Relaxed surfaces of CsTlBr3 (Fm-3m)

Miller indices refer to the conventional cell with roughly a = 11.7 Å. A slab's termination, or an adsorbate's site, needn't be the most stable one. Unless it was free, the lattice is the bulk crystal's, which may come from another functional.

A (111) slab (24 Br, 8 Cs and 8 Tl atoms), relaxed in r2SCAN+rVV10 with the first 18 atoms held:
40
Lattice="8.1684 0 0 0 14.148 0 0 0 29.7189" pbc="T T F"
Br 0 2.464 13.117
Br 1.951 5.842 13.117
Br 6.218 5.842 13.117
Br 4.084 9.538 13.117
Br 2.134 12.916 13.117
Br 6.035 12.916 13.117
Cs 4.084 2.358 13.192
Cs 0 9.432 13.192
Tl 0 0 14.859
Tl 4.084 7.074 14.859
Cs 0 4.716 16.527
Cs 4.084 11.79 16.527
Br 2.134 1.232 16.602
Br 6.035 1.232 16.602
Br 4.084 4.61 16.602
Br 1.951 8.306 16.602
Br 6.218 8.306 16.602
Br 0 11.684 16.602
Tl 0 9.441 8.116
Br 2.043 3.592 10.01
Br 6.125 3.592 10.01
Br 0 7.141 10.002
Br 2.054 10.52 9.985
Br 6.114 10.52 9.985
Br 4.084 14.047 9.97
Cs 0 0.183 10.323
Cs 4.084 6.926 10.366
Tl 0 4.671 11.402
Tl 4.084 11.821 11.46
Tl 4.084 2.403 18.317
Tl 0 9.401 18.259
Cs 0 0.148 19.353
Cs 4.084 6.891 19.396
Br 2.041 3.482 19.708
Br 6.128 3.482 19.708
Br 0 7.175 19.749
Br 2.03 10.702 19.734
Br 6.139 10.702 19.734
Br 4.084 14.081 19.717
Tl 4.084 11.781 21.603

A (111) slab (12 Br, 4 Cs and 4 Tl atoms), relaxed in r2SCAN+rVV10 with the first 10 atoms held:
20
Lattice="8.1684 0 0 -4.0842 7.074 0 0 0 28.0515" pbc="T T F"
Tl 0 4.716 11.525
Br 0 2.464 13.117
Br -1.951 5.842 13.117
Br 1.951 5.842 13.117
Cs 4.084 2.358 13.192
Tl 0 0 14.859
Cs 0 4.716 16.527
Br 2.134 1.232 16.602
Br 6.035 1.232 16.602
Br 4.084 4.61 16.602
Tl 4.084 2.358 8.073
Br 4.084 0.004 9.885
Br 2.045 3.535 9.885
Br 6.123 3.535 9.885
Cs 0 0 10.427
Tl 4.084 2.358 18.497
Cs 0 0 19.444
Br -2.006 3.558 19.646
Br 2.006 3.558 19.646
Br 0 7.032 19.646

A (100) slab (18 Br, 6 Cs and 6 Tl atoms), relaxed in r2SCAN+rVV10 with the first 10 atoms held:
30
Lattice="8.1684 0 0 0 8.1684 0 0 0 30.9492" pbc="T T F"
Tl 0 0 13.966
Br 2.134 2.134 13.966
Br 6.035 2.134 13.966
Tl 4.084 4.084 13.966
Br 2.134 6.035 13.966
Br 6.035 6.035 13.966
Br 4.084 4.084 16.724
Cs 4.084 0 16.854
Cs 0 4.084 16.854
Br 0 0 16.983
Tl 4.084 4.084 7.931
Br 1.908 1.908 8.213
Br 6.261 1.908 8.213
Br 1.908 6.261 8.213
Br 6.261 6.261 8.213
Tl 0 0 8.392
Cs 4.084 0 10.981
Cs 0 4.084 10.981
Br 0 0 11.076
Br 4.084 4.084 11.102
Br 1.956 1.956 19.653
Br 6.212 1.956 19.653
Br 1.956 6.212 19.653
Br 6.212 6.212 19.653
Tl 0 0 19.76
Tl 4.084 4.084 20.009
Cs 4.084 0 22.072
Cs 0 4.084 22.072
Br 0 0 22.523
Br 4.084 4.084 22.955

A (110) slab (18 Br, 6 Cs and 6 Tl atoms), relaxed in r2SCAN+rVV10 with the first 14 atoms held:
30
Lattice="8.1684 0 0 0 11.5518 0 0 0 28.4494" pbc="T T F"
Br 1.951 0 12.091
Br 6.218 0 12.091
Br 2.134 5.776 12.274
Br 6.035 5.776 12.274
Tl 4.084 0 14.225
Cs 0 2.888 14.225
Br 4.084 3.017 14.225
Tl 4.084 5.776 14.225
Br 4.084 8.534 14.225
Cs 0 8.664 14.225
Br 2.134 5.776 16.175
Br 6.035 5.776 16.175
Br 1.951 0 16.358
Br 6.218 0 16.358
Br 2.108 0 8.339
Br 6.061 0 8.339
Tl 0 0 9.97
Tl 0 5.776 9.999
Cs 4.084 2.463 10.447
Br 0 2.773 10.408
Br 0 8.779 10.408
Cs 4.084 9.089 10.447
Cs 4.084 2.463 18.002
Br 0 2.773 18.041
Br 0 8.779 18.041
Cs 4.084 9.089 18.002
Tl 0 0 18.48
Tl 0 5.776 18.45
Br 2.108 0 20.11
Br 6.061 0 20.11

A (311) slab (18 Br, 6 Cs and 6 Tl atoms), relaxed in r2SCAN+rVV10 with the first 14 atoms held:
30
Lattice="8.1684 0 0 -4.0842 13.5457 0 0 0 26.829" pbc="T T F"
Cs 0 2.463 11.712
Br -1.951 9.153 11.673
Br 1.951 9.153 11.673
Br 4.084 2.408 11.829
Tl 4.084 11.083 12.583
Br 0 6.212 13.336
Cs 4.084 6.157 13.454
Br -1.951 13.013 13.493
Br 1.951 13.013 13.493
Tl 4.084 1.231 14.324
Br 2.134 2.996 15.156
Br 6.035 2.996 15.156
Cs 0 9.851 15.195
Br 4.084 9.796 15.312
Br 0.051 8.78 8.322
Br 1.933 1.388 8.768
Tl 3.875 3.419 8.836
Cs 4.065 8.635 8.797
Br 3.746 12.104 9.903
Br 6.225 5.63 10.07
Br 2.136 5.658 10.148
Cs -0.132 12.219 10.278
Tl 0.02 7.391 10.646
Tl -0.019 5.015 16.108
Cs 8.149 0.047 16.442
Br -0.005 13.402 16.72
Br 2.281 6.919 17.406
Tl 4.176 8.699 17.732
Br -1.619 7.593 17.757
Br 3.782 10.672 19.329

A (211) slab (30 Br, 10 Cs and 10 Tl atoms), relaxed in r2SCAN+rVV10 with the first 14 atoms held:
50
Lattice="8.1684 0 0 0 20.0083 0 0 0 28.0643" pbc="T T F"
Br 2.134 1.593 12.8
Br 6.035 1.593 12.8
Br 1.951 11.746 12.906
Br 6.218 11.746 12.906
Br 4.084 18.416 13.926
Tl 0 3.335 14.032
Cs 0 8.337 14.032
Tl 0 13.339 14.032
Cs 0 18.341 14.032
Br 4.084 8.262 14.138
Br 1.951 14.931 15.158
Br 6.218 14.931 15.158
Br 2.134 5.077 15.264
Br 6.035 5.077 15.264
Br 1.961 4.875 8.474
Br 6.208 4.875 8.474
Tl 0 16.699 9.185
Tl 0 6.433 9.374
Br 4.084 12.52 9.447
Br 4.084 1.467 9.465
Cs 0 1.937 9.786
Cs 0 11.608 9.772
Br 1.85 8.392 10.006
Br 6.319 8.392 10.006
Br 2.024 18.241 10.707
Br 6.144 18.241 10.707
Tl 4.084 10.167 11.182
Cs 4.084 5.006 11.629
Br 0 14.895 11.628
Tl 4.084 19.969 11.659
Br 0 5.413 11.881
Cs 4.084 15.109 12.006
Cs 4.084 11.569 16.059
Br 0 1.256 16.183
Cs 4.084 1.664 16.436
Tl 4.084 6.709 16.405
Br 0 11.783 16.436
Tl 4.084 16.511 16.882
Br 2.024 8.437 17.357
Br 6.144 8.437 17.357
Br 1.85 18.286 18.058
Br 6.319 18.286 18.058
Cs 0 4.733 18.279
Cs 0 15.069 18.292
Br 4.084 5.203 18.6
Br 4.084 14.157 18.617
Tl 0 0.236 18.691
Tl 0 9.978 18.879
Br 1.961 1.795 19.59
Br 6.208 1.795 19.59

A (210) slab (24 Br, 8 Cs and 8 Tl atoms), relaxed in r2SCAN+rVV10 with the first 20 atoms held:
40
Lattice="11.5518 0 0 -5.7759 12.9153 0 0 0 27.8301" pbc="T T F"
Cs 2.888 3.875 11.949
Cs 8.664 3.875 11.949
Br 5.776 10.216 11.891
Br 0 10.448 12.007
Br 5.776 6.516 13.125
Tl 0 0 13.24
Br 3.017 0 13.24
Tl 5.776 0 13.24
Br 8.534 0 13.24
Br 0 6.4 13.356
Br 5.776 2.467 14.474
Cs -2.888 9.041 14.532
Cs 2.888 9.041 14.532
Br 0 2.699 14.59
Br 0 11.682 15.708
Tl 0 5.166 15.823
Br 2.758 5.166 15.823
Tl 5.776 5.166 15.823
Br 8.793 5.166 15.823
Br 5.776 11.566 15.939
Br 5.776 9.275 8.288
Br 5.776 5.213 9.592
Cs -3.158 11.592 9.926
Cs 3.158 11.592 9.926
Br 0 1.382 10.492
Tl 5.776 7.715 10.495
Tl 0 7.669 10.597
Br 5.776 1.197 10.753
Br -3.012 7.854 10.846
Br 3.012 7.854 10.846
Br 0 7.817 16.693
Cs 2.57 1.205 16.836
Cs 8.982 1.205 16.836
Br 5.776 7.864 17.821
Br 0 3.762 18.145
Br -2.946 10.554 18.082
Br 2.946 10.554 18.082
Tl 5.776 10.411 18.371
Tl 0 9.855 18.857
Br 5.776 12.455 19.949

A (221) slab (36 Br, 12 Cs and 12 Tl atoms), relaxed in r2SCAN+rVV10 with the first 24 atoms held:
60
Lattice="8.1684 0 0 0 24.5051 0 0 0 29.7708" pbc="T T F"
Cs 0 4.084 12.917
Br 4.084 4.206 12.874
Cs 4.084 16.337 12.917
Br 0 16.215 12.96
Br 2.134 7.457 13.793
Br 6.035 7.457 13.793
Tl 4.084 1.361 13.88
Tl 0 13.614 13.88
Br 2.134 19.771 13.966
Br 6.035 19.771 13.966
Cs 4.084 10.891 14.842
Br 0 11.013 14.799
Cs 0 23.144 14.842
Br 4.084 23.022 14.885
Br 1.951 14.264 15.719
Br 6.218 14.264 15.719
Tl 0 8.168 15.805
Tl 4.084 20.421 15.805
Br 1.951 2.073 15.891
Br 6.218 2.073 15.891
Br 4.084 17.82 16.724
Br 0 5.324 16.811
Cs 4.084 5.446 16.768
Cs 0 17.698 16.768
Br 2.159 24.042 8.483
Br 6.009 24.042 8.483
Br 0 2.831 9.438
Cs 4.084 2.809 9.53
Tl 0 0.199 9.869
Br 2.036 6.124 10.227
Br 6.133 6.124 10.227
Br 4.084 9.608 11.229
Br 0 22.123 11.24
Cs 4.084 22.484 11.156
Cs 0 9.331 11.357
Tl 4.084 6.979 11.72
Tl 0 19.17 11.809
Br 1.864 0.763 12.122
Br 6.304 0.763 12.122
Br 2.058 12.969 12.247
Br 6.11 12.969 12.247
Tl 0 2.714 17.74
Br 2.042 21.126 17.705
Br 6.127 21.126 17.705
Br 2.238 8.714 17.755
Br 5.93 8.714 17.755
Tl 4.084 14.876 17.762
Cs 4.084 0.172 18.176
Cs 0 11.571 18.443
Br 4.084 12.005 18.517
Br 0 24.451 18.534
Br 2.028 3.255 19.627
Br 6.14 3.255 19.627
Tl 4.084 9.445 19.766
Tl 0 21.775 19.772
Cs 0 6.936 20.118
Br 4.084 6.601 20.437
Br 1.967 9.958 21.305
Br 6.201 9.958 21.305
Tl 4.084 3.985 21.701

A (331) slab (24 Br, 8 Cs and 8 Tl atoms), relaxed in r2SCAN+rVV10 with the first 19 atoms held:
40
Lattice="8.1684 0 0 4.0842 17.8025 0 0 0 28.1275" pbc="T T F"
Br 1.951 2.321 11.987
Br 6.218 2.321 11.987
Br 4.084 11.118 12.106
Cs 8.168 11.244 12.076
Tl 4.084 8.433 12.739
Cs 8.168 5.622 13.401
Br 4.084 5.748 13.372
Br 6.218 14.544 13.49
Br 10.119 14.544 13.49
Tl 4.084 2.811 14.064
Br 2.134 8.88 14.637
Br 6.035 8.88 14.637
Cs 0 0 14.726
Br 8.168 17.677 14.756
Tl 8.168 14.992 15.389
Br 8.168 12.307 16.022
Br 1.951 3.3 16.14
Br 6.218 3.3 16.14
Cs 4.084 12.181 16.051
Br 2.096 1.566 8.33
Br 6.072 1.566 8.33
Tl 8.168 7.5 8.667
Br 8.168 4.781 9.695
Cs 4.084 4.414 9.858
Tl 8.168 1.886 9.95
Br 2.045 8.007 10.816
Br 6.123 8.007 10.816
Br 4.084 17.028 10.906
Cs 8.168 17.36 11.023
Tl 4.084 14.121 11.383
Tl 8.168 9.231 16.88
Br 6.115 15.466 17.085
Br 10.222 15.466 17.085
Br 8.168 6.309 17.196
Cs 4.084 5.938 17.316
Cs 4.084 1.021 18.342
Tl 8.168 3.528 18.297
Br 8.168 0.851 18.395
Br 2.109 4.071 19.817
Br 6.059 4.071 19.817
